Relaxed surfaces of Ag3BiTe4 (C2/m)

Miller indices refer to the conventional cell with roughly a = 11.8 Å, b = 8.6 Å, c = 4.5 Å, beta = 90.1°. A slab's termination, or an adsorbate's site, needn't be the most stable one. Unless it was free, the lattice is the bulk crystal's, which may come from another functional.

A (110) slab (12 Ag, 4 Bi and 16 Te atoms), relaxed in RPBE with the first 20 atoms held:
32
Lattice="8.6888 0 0 -3.8639 7.8176 0 0 0 28.5874" pbc="T T F"
Ag 2.128 1.368 10.762
Bi 6.473 1.368 10.762
Bi 0.196 5.277 10.762
Ag 4.541 5.277 10.762
Te 4.136 0.111 12.563
Te 0.227 0.549 12.612
Te 6.548 4.02 12.563
Te 2.639 4.458 12.612
Ag -0.088 2.736 14.294
Ag 4.256 2.736 14.294
Ag -2.02 6.644 14.294
Ag 2.324 6.644 14.294
Te 5.873 1.014 15.975
Te 1.964 1.451 16.024
Te -0.403 4.923 15.975
Te 4.377 5.36 16.024
Ag 3.972 0.195 17.826
Bi 8.316 0.195 17.826
Bi 2.04 4.104 17.826
Ag 6.384 4.104 17.826
Te -2.158 5.265 8.533
Ag -0.484 7.469 8.456
Ag -3.451 7.66 8.711
Te 4.062 2.244 8.971
Te 0.159 2.587 9.016
Te 2.549 6.553 9.009
Te -0.313 2.828 19.579
Te 2.077 6.794 19.571
Te -1.826 7.136 19.616
Ag 5.687 1.721 19.876
Ag 2.72 1.911 20.131
Te 4.394 4.115 20.054

A (110) slab with O added as an adsorbate (12 Ag, 4 Bi, 1 O and 16 Te atoms), relaxed in RPBE with the first 18 atoms held:
33
Lattice="8.6888 0 0 -3.8639 7.8176 0 0 0 28.5874" pbc="T T F"
Ag -0.484 7.469 7.206
Te -2.158 5.265 7.283
Ag -3.451 7.66 7.461
Te 4.062 2.244 7.721
Te 0.159 2.587 7.766
Te 2.549 6.553 7.759
Ag 2.128 1.368 9.512
Bi 6.473 1.368 9.512
Bi 0.196 5.277 9.512
Ag 4.541 5.277 9.512
Te 4.136 0.111 11.313
Te 6.548 4.02 11.313
Te 0.227 0.549 11.362
Te 2.639 4.458 11.362
Ag -0.088 2.736 13.044
Ag 4.256 2.736 13.044
Ag -2.02 6.644 13.044
Ag 2.324 6.644 13.044
Te 5.976 1.053 14.61
Te -0.793 4.888 14.862
Te 4.051 5.074 14.857
Te 1.905 1.41 15.109
Ag 0.253 7.481 16.193
Bi 8.358 0.217 16.684
Bi 1.769 4.074 16.66
Ag 6.025 4.062 16.852
O -2.894 6.686 18.026
Ag 5.27 1.552 18.448
Te -0.633 2.537 18.543
Te 3.921 3.967 18.897
Te 0.795 6.686 18.883
Ag 2.233 1.883 19.386
Te -1.895 6.989 19.669

A (110) slab (12 Ag, 4 Bi and 16 Te atoms), relaxed in RPBE with the first 18 atoms held:
32
Lattice="8.6888 0 0 -3.8639 7.8176 0 0 0 28.5874" pbc="T T F"
Ag -0.484 7.469 7.206
Te -2.158 5.265 7.283
Ag -3.451 7.66 7.461
Te 4.062 2.244 7.721
Te 0.159 2.587 7.766
Te 2.549 6.553 7.759
Ag 2.128 1.368 9.512
Bi 6.473 1.368 9.512
Bi 0.196 5.277 9.512
Ag 4.541 5.277 9.512
Te 4.136 0.111 11.313
Te 6.548 4.02 11.313
Te 0.227 0.549 11.362
Te 2.639 4.458 11.362
Ag -0.088 2.736 13.044
Ag 4.256 2.736 13.044
Ag -2.02 6.644 13.044
Ag 2.324 6.644 13.044
Te 6.051 1.043 14.641
Te -0.892 4.836 14.86
Te 3.979 5.043 14.941
Te 1.877 1.368 15.034
Ag 0.323 7.298 16.005
Bi 8.355 0.187 16.623
Bi 1.649 4.051 16.705
Ag 5.926 4.054 16.905
Ag 5.131 1.414 18.322
Te -0.803 2.487 18.492
Te 0.632 6.538 18.754
Te 3.788 3.803 18.938
Ag 2.095 1.63 19.083
Te -2.159 6.729 19.055

A (110) slab with OH added as an adsorbate (12 Ag, 4 Bi, 1 H, 1 O and 16 Te atoms), relaxed in RPBE with the first 18 atoms held:
34
Lattice="8.6888 0 0 -3.8639 7.8176 0 0 0 28.5874" pbc="T T F"
Ag -0.484 7.469 7.206
Te -2.158 5.265 7.283
Ag -3.451 7.66 7.461
Te 4.062 2.244 7.721
Te 0.159 2.587 7.766
Te 2.549 6.553 7.759
Ag 2.128 1.368 9.512
Bi 6.473 1.368 9.512
Bi 0.196 5.277 9.512
Ag 4.541 5.277 9.512
Te 4.136 0.111 11.313
Te 6.548 4.02 11.313
Te 0.227 0.549 11.362
Te 2.639 4.458 11.362
Ag -0.088 2.736 13.044
Ag 4.256 2.736 13.044
Ag -2.02 6.644 13.044
Ag 2.324 6.644 13.044
Te 6.109 1.15 14.508
Te -0.234 5.052 14.499
Te 1.658 0.93 14.938
Te 3.594 4.66 15.179
Ag 6.246 4.378 16.042
Ag 4.021 0.429 16.36
Bi 4.193 7.722 16.769
Ag 3.943 3.504 17.737
Bi 0.798 4.396 17.785
O -0.521 1.847 17.883
Te 1.377 7.179 18.629
H -0.002 1.656 18.689
Te 6.596 4.156 18.898
Ag 2.838 0.723 19.098
Te -3.101 6.687 19.431
Te 2.397 3.273 20.022

A (110) slab with OH added as an adsorbate (12 Ag, 4 Bi, 1 H, 1 O and 16 Te atoms), relaxed in RPBE with the first 18 atoms held:
34
Lattice="8.6888 0 0 -3.8639 7.8176 0 0 0 28.5874" pbc="T T F"
Ag -0.484 7.469 7.206
Te -2.158 5.265 7.283
Ag -3.451 7.66 7.461
Te 4.062 2.244 7.721
Te 0.159 2.587 7.766
Te 2.549 6.553 7.759
Ag 2.128 1.368 9.512
Bi 6.473 1.368 9.512
Bi 0.196 5.277 9.512
Ag 4.541 5.277 9.512
Te 4.136 0.111 11.313
Te 6.548 4.02 11.313
Te 0.227 0.549 11.362
Te 2.639 4.458 11.362
Ag -0.088 2.736 13.044
Ag 4.256 2.736 13.044
Ag -2.02 6.644 13.044
Ag 2.324 6.644 13.044
Te -0.009 5.167 14.373
Te 5.959 1.166 14.705
Te 4.562 5.47 14.903
Te 2.188 1.826 15.021
Ag 6.753 3.697 15.944
Ag 4.031 0.233 16.544
Bi 8.576 0.097 16.683
Bi 2.187 4.43 16.861
Ag 5.589 2.321 18.35
Te -1.691 6.742 18.3
Te 2.215 7.302 18.361
Te -0.597 3.84 18.465
O 0.304 1.835 18.728
Ag 2.888 1.393 19.215
H -0.155 1.457 19.501
Te 3.664 3.955 19.458

A (110) slab with OH added as an adsorbate (12 Ag, 4 Bi, 1 H, 1 O and 16 Te atoms), relaxed in RPBE with the first 18 atoms held:
34
Lattice="8.6888 0 0 -3.8639 7.8176 0 0 0 28.5874" pbc="T T F"
Ag -0.484 7.469 7.206
Te -2.158 5.265 7.283
Ag -3.451 7.66 7.461
Te 4.062 2.244 7.721
Te 0.159 2.587 7.766
Te 2.549 6.553 7.759
Ag 2.128 1.368 9.512
Bi 6.473 1.368 9.512
Bi 0.196 5.277 9.512
Ag 4.541 5.277 9.512
Te 4.136 0.111 11.313
Te 6.548 4.02 11.313
Te 0.227 0.549 11.362
Te 2.639 4.458 11.362
Ag -0.088 2.736 13.044
Ag 4.256 2.736 13.044
Ag -2.02 6.644 13.044
Ag 2.324 6.644 13.044
Te 6.2 1.175 14.608
Te 4.398 5.598 14.706
Te 2.076 1.774 14.838
Te -0.598 4.753 14.92
Ag 0.11 7.375 15.472
Bi 8.508 0.233 16.736
Bi 1.955 4.135 16.772
Ag 6.122 4.27 16.825
Ag 5.017 1.618 17.15
O 2.975 7.385 18.15
Te 0.408 6.837 18.497
Te 0.319 2.65 18.805
Te 4.332 3.63 18.895
Te -2.368 6.432 18.905
Ag 2.699 1.288 19.043
H 3.254 7.646 19.048

A (110) slab (12 Ag, 4 Bi and 16 Te atoms), relaxed in RPBE with the first 18 atoms held:
32
Lattice="8.6888 0 0 -3.8639 7.8176 0 0 0 28.5874" pbc="T T F"
Ag -0.484 7.469 7.206
Te -2.158 5.265 7.283
Ag -3.451 7.66 7.461
Te 4.062 2.244 7.721
Te 0.159 2.587 7.766
Te 2.549 6.553 7.759
Ag 2.128 1.368 9.512
Bi 6.473 1.368 9.512
Bi 0.196 5.277 9.512
Ag 4.541 5.277 9.512
Te 4.136 0.111 11.313
Te 6.548 4.02 11.313
Te 0.227 0.549 11.362
Te 2.639 4.458 11.362
Ag -0.088 2.736 13.044
Ag 4.256 2.736 13.044
Ag -2.02 6.644 13.044
Ag 2.324 6.644 13.044
Te 6.085 1.115 14.658
Te -0.998 4.692 14.829
Te 1.858 1.337 15.009
Te 3.927 5.086 14.953
Ag 0.371 6.99 15.471
Bi 8.408 0.155 16.668
Bi 1.548 4.095 16.87
Ag 5.917 4.057 16.976
Ag 4.387 1.497 17.133
Te -0.706 2.51 18.53
Te 0.698 6.691 18.502
Te 3.793 3.576 18.925
Te -2.054 6.515 18.925
Ag 1.974 1.464 19.09

A (110) slab with O2H added as an adsorbate (12 Ag, 4 Bi, 1 H, 2 O and 16 Te atoms), relaxed in RPBE with the first 18 atoms held:
35
Lattice="8.6888 0 0 -3.8639 7.8176 0 0 0 28.5874" pbc="T T F"
Ag -0.484 7.469 7.206
Te -2.158 5.265 7.283
Ag -3.451 7.66 7.461
Te 4.062 2.244 7.721
Te 0.159 2.587 7.766
Te 2.549 6.553 7.759
Ag 2.128 1.368 9.512
Bi 6.473 1.368 9.512
Bi 0.196 5.277 9.512
Ag 4.541 5.277 9.512
Te 4.136 0.111 11.313
Te 6.548 4.02 11.313
Te 0.227 0.549 11.362
Te 2.639 4.458 11.362
Ag -0.088 2.736 13.044
Ag 4.256 2.736 13.044
Ag -2.02 6.644 13.044
Ag 2.324 6.644 13.044
Te 6.198 1.2 14.583
Te 4.369 5.6 14.731
Te 2.041 1.716 14.873
Te -0.613 4.76 14.894
Ag 0.181 7.341 15.485
Bi 1.976 4.157 16.723
Bi 8.506 0.278 16.78
Ag 6.143 4.293 16.835
Ag 4.953 1.677 17.085
O 2.885 7.508 18.283
Te 0.392 6.855 18.451
Te 0.335 2.702 18.809
Te 4.313 3.663 18.877
Te -2.375 6.465 18.899
Ag 2.699 1.308 19.042
O 3.357 7.455 19.673
H 7.225 0.589 19.913

A (110) slab (12 Ag, 4 Bi and 16 Te atoms), relaxed in r2SCAN+rVV10 with the first 12 atoms held:
32
Lattice="8.464 0 0 -3.9246 7.4878 0 0 0 28.1844" pbc="T T F"
Te 0.228 0.353 12.445
Te 2.498 4.097 12.445
Te 4.111 0.079 12.462
Te 6.38 3.823 12.462
Ag 0.011 2.559 14.092
Ag 4.243 2.559 14.092
Ag -1.952 6.303 14.092
Ag 2.28 6.303 14.092
Te 5.988 1.022 15.739
Te 2.105 1.295 15.722
Te -0.207 4.765 15.739
Te 4.375 5.039 15.722
Te -2.071 4.966 8.345
Ag -0.525 7.167 8.525
Te 2.367 6.218 8.81
Te 3.92 2.3 8.859
Te 0.236 2.461 8.87
Ag -3.382 7.215 9.082
Bi 6.276 1.281 10.508
Ag 4.417 4.818 10.506
Bi 0.164 4.954 10.681
Ag 2.15 1.4 10.758
Ag 0.141 7.462 17.426
Bi 2.127 3.908 17.503
Bi 8.404 0.093 17.676
Ag 6.338 4.045 17.678
Ag 5.673 1.647 19.103
Te 2.055 6.401 19.314
Te -1.629 6.563 19.326
Te -0.076 2.645 19.375
Ag 2.816 1.696 19.659
Te 4.362 3.896 19.84

A (100) slab (9 Ag, 3 Bi and 12 Te atoms), relaxed in r2SCAN+rVV10 with the first 8 atoms held:
24
Lattice="4.3782 0 0 0 8.4533 0 0 0 29.2662" pbc="T T F"
Te 0.42 4.227 13.105
Ag 2.194 2.113 13.223
Ag 2.194 6.34 13.223
Te 3.968 0 13.341
Ag 0 0 16.161
Te 2.189 2.008 16.161
Bi 0 4.227 16.161
Te 2.189 6.445 16.161
Te 0.418 0 7.178
Te 3.91 4.227 7.418
Ag 2.12 2.145 7.496
Ag 2.12 6.308 7.496
Bi 0.129 0 10.151
Ag 0.118 4.227 10.154
Te 2.304 2.232 10.411
Te 2.304 6.221 10.411
Te 0.407 0 19.057
Ag 2.179 2.164 19.145
Te 4.034 4.227 19.145
Ag 2.179 6.289 19.145
Bi 0.059 0 21.991
Ag 0.125 4.227 21.984
Te 2.27 2.256 22.057
Te 2.27 6.197 22.057

A (111) slab (18 Ag, 6 Bi and 24 Te atoms), relaxed in r2SCAN+rVV10 with the first 20 atoms held:
48
Lattice="8.454 0 0 3.9305 13.9318 0 0 0 25.5376" pbc="T T F"
Bi 4.078 3.805 10.923
Ag 8.305 3.805 10.923
Bi 6.044 10.771 10.923
Ag 10.271 10.771 10.923
Te 1.838 5.786 11.8
Te 3.803 12.752 11.8
Te 5.985 5.845 12.232
Te 7.95 12.811 12.232
Ag 1.965 0.644 12.769
Ag 6.192 0.644 12.769
Ag 3.93 7.61 12.769
Ag 8.157 7.61 12.769
Te 8.364 2.41 13.305
Te 10.329 9.376 13.305
Te 4.056 2.468 13.738
Te 6.022 9.434 13.738
Bi 1.816 4.449 14.615
Ag 6.043 4.449 14.615
Bi 3.781 11.415 14.615
Ag 8.008 11.415 14.615
Bi 6.199 3.214 7.297
Te 4.28 5.249 7.984
Te 6.197 12.286 8.257
Ag 2.018 3.777 8.425
Te 8.098 5.072 8.417
Te 10.273 11.947 8.442
Te 4.474 9.159 8.834
Ag 3.894 13.712 8.93
Ag 6.214 7.066 9.145
Ag 8.335 13.76 9.082
Te 2.191 1.351 9.578
Te 6.362 1.657 9.764
Te 8.236 8.756 10.194
Ag 2.568 7.983 10.261
Te 8.078 6.464 15.343
Ag 5.291 7.238 15.276
Te 9.952 13.564 15.773
Te 5.669 13.87 15.96
Ag 10.1 8.155 16.393
Ag 7.979 1.46 16.456
Ag 3.965 1.509 16.608
Te 3.386 6.062 16.704
Te 6.041 3.274 17.095
Te 8.215 10.148 17.121
Ag 5.841 11.444 17.112
Te 1.662 2.934 17.281
Te 3.58 9.972 17.553
Bi 10.114 12.006 18.241

A (11-1) slab (9 Ag, 3 Bi and 12 Te atoms), relaxed in r2SCAN+rVV10 with the first 8 atoms held:
24
Lattice="7.2378 0 0 2.3072 8.1435 0 0 0 24.5597" pbc="T T F"
Ag 7.244 2.357 10.919
Ag 8.397 6.429 10.919
Te 6.074 4.911 11.888
Te 4.955 1.192 12.154
Ag 3.628 3.536 12.764
Bi 4.781 7.608 12.764
Te 2.3 5.88 13.374
Te 1.181 2.162 13.64
Te 5.419 3.282 6.921
Ag 7.703 3.813 8.232
Ag 6.363 1.257 8.386
Te 7.322 6.836 8.426
Bi 4.772 5.226 9.115
Ag 3.657 0.944 9.279
Te 3.313 7.995 9.849
Te 2.492 3.332 9.909
Ag 6.059 0.599 14.61
Ag 7.321 4.683 14.771
Te 5.962 7.127 15.453
Te 4.895 3.54 15.652
Ag 3.608 5.881 16.313
Bi 2.341 1.867 16.356
Te 7.211 0.051 17.018
Te 1.435 4.523 17.274

A (001) slab (18 Ag, 6 Bi and 24 Te atoms), relaxed in r2SCAN+rVV10 with the first 20 atoms held:
48
Lattice="7.2378 0 0 -2.6352 13.7244 0 0 0 27.5945" pbc="T T F"
Ag 0.006 0.004 11.608
Bi 4.775 3.435 11.608
Ag 2.307 6.866 11.608
Bi -0.161 10.297 11.608
Te 0.018 5.22 12.023
Te 2.32 12.082 12.023
Ag 3.628 0.006 13.797
Te 6.074 1.636 13.797
Ag 1.159 3.437 13.797
Te 3.483 5.238 13.797
Ag -1.309 6.869 13.797
Te 1.137 8.499 13.797
Ag 3.461 10.3 13.797
Te -1.454 12.101 13.797
Te 2.3 1.655 15.572
Te 4.602 8.517 15.572
Ag 0.012 0.008 15.986
Bi 4.781 3.44 15.986
Ag 2.313 6.871 15.986
Bi -0.155 10.302 15.986
Te 2.651 11.158 7.004
Bi -0.015 10.098 7.194
Te -0.086 5.527 7.78
Te 1.167 7.886 8.795
Ag 3.624 9.792 9.097
Te -0.908 12.092 9.13
Ag 3.521 12.633 9.233
Te 6.068 1.767 9.342
Ag 1.04 3.663 9.474
Te 3.451 5.196 9.537
Ag 3.731 0.21 9.731
Ag 5.799 6.811 9.727
Te 2.134 1.864 11.235
Te 4.511 8.593 11.291
Te 2.375 12.002 16.515
Te 0.054 5.259 16.557
Te -1.368 12.314 17.957
Ag 3.667 0.076 18.12
Ag -1.187 7.064 18.142
Ag 1.171 3.246 18.151
Te 3.322 5.022 18.321
Ag 3.778 10.468 18.287
Te 6.093 1.654 18.373
Ag 3.2 7.756 18.456
Te 0.806 9.155 18.723
Te 5.214 8.841 20.023
Te 2.528 1.704 20.052
Bi 4.825 3.45 20.268
